Relaxed point defects in Sc5N4 (R-3m)

Each is one defect in a periodic cell, named by the atoms that it adds and removes. Nearby atoms may have rearranged, and its site needn't be the most stable one. Unless it was free, the lattice is the bulk crystal's, which may come from another functional.

One interstitial He atom (HeN12Sc15), relaxed in r2SCAN with the lattice free:
28
Lattice="-4.812 -2.7776 -0.0016 0 -5.5552 -0.0032 -0.0001 3.7108 13.2262" pbc="T T T"
Sc -3.221 -5.546 0.028
Sc -0.013 -5.546 0.031
Sc -1.617 -2.768 0.03
N -1.618 -4.62 1.347
N -3.22 -1.843 1.348
N -0.013 -1.844 1.349
Sc -3.219 -3.695 2.551
Sc -0.013 -3.698 2.551
Sc -1.618 -0.917 2.553
N -3.219 -5.549 3.989
N -1.618 -2.771 3.99
N -0.013 0.009 3.988
Sc -1.615 -4.625 5.107
Sc -3.222 -1.847 5.108
Sc -0.013 -1.844 5.059
He -0.013 -1.851 6.996
Sc -1.65 -2.775 8.207
Sc -3.188 0.002 8.209
Sc -0.013 0.056 8.207
N -3.221 -1.832 9.305
N -0.013 -1.832 9.295
N -1.616 0.945 9.307
Sc -3.227 -3.689 10.736
Sc -1.61 -0.911 10.738
Sc -0.013 1.878 10.739
N -1.617 -2.76 11.946
N -3.221 0.018 11.947
N -0.013 0.017 11.948

One interstitial H atom (HN12Sc15, net moment 1.2 μB), relaxed in r2SCAN with the lattice free:
28
Lattice="-4.804 -2.7735 0.0002 0 -5.547 0.0004 0 3.697 13.0483" pbc="T T T"
Sc -3.2 -5.577 0.089
Sc -4.801 -2.804 0.089
Sc -1.598 -2.804 0.089
N -4.8 -4.653 1.402
N -1.598 -4.652 1.403
N -3.2 -1.879 1.402
Sc -4.801 -6.501 2.612
Sc -3.2 -3.728 2.611
Sc -1.598 -0.955 2.616
N -3.197 -5.579 4.045
N -1.598 -2.801 4.046
N 0 -0.032 4.045
Sc -4.789 -4.659 5.145
Sc -1.598 -4.641 5.145
Sc -3.211 -1.886 5.145
H -1.598 -0.955 6.613
Sc -4.789 -2.798 8.082
Sc -1.598 -2.817 8.082
Sc -3.211 -0.025 8.082
N -3.197 -1.879 9.182
N 0 -1.879 9.182
N -1.598 0.89 9.18
Sc -3.2 -3.729 10.615
Sc -4.801 -0.956 10.615
Sc -1.598 -0.955 10.61
N -4.8 -2.804 11.824
N -1.598 -2.805 11.824
N -3.2 -0.031 11.824
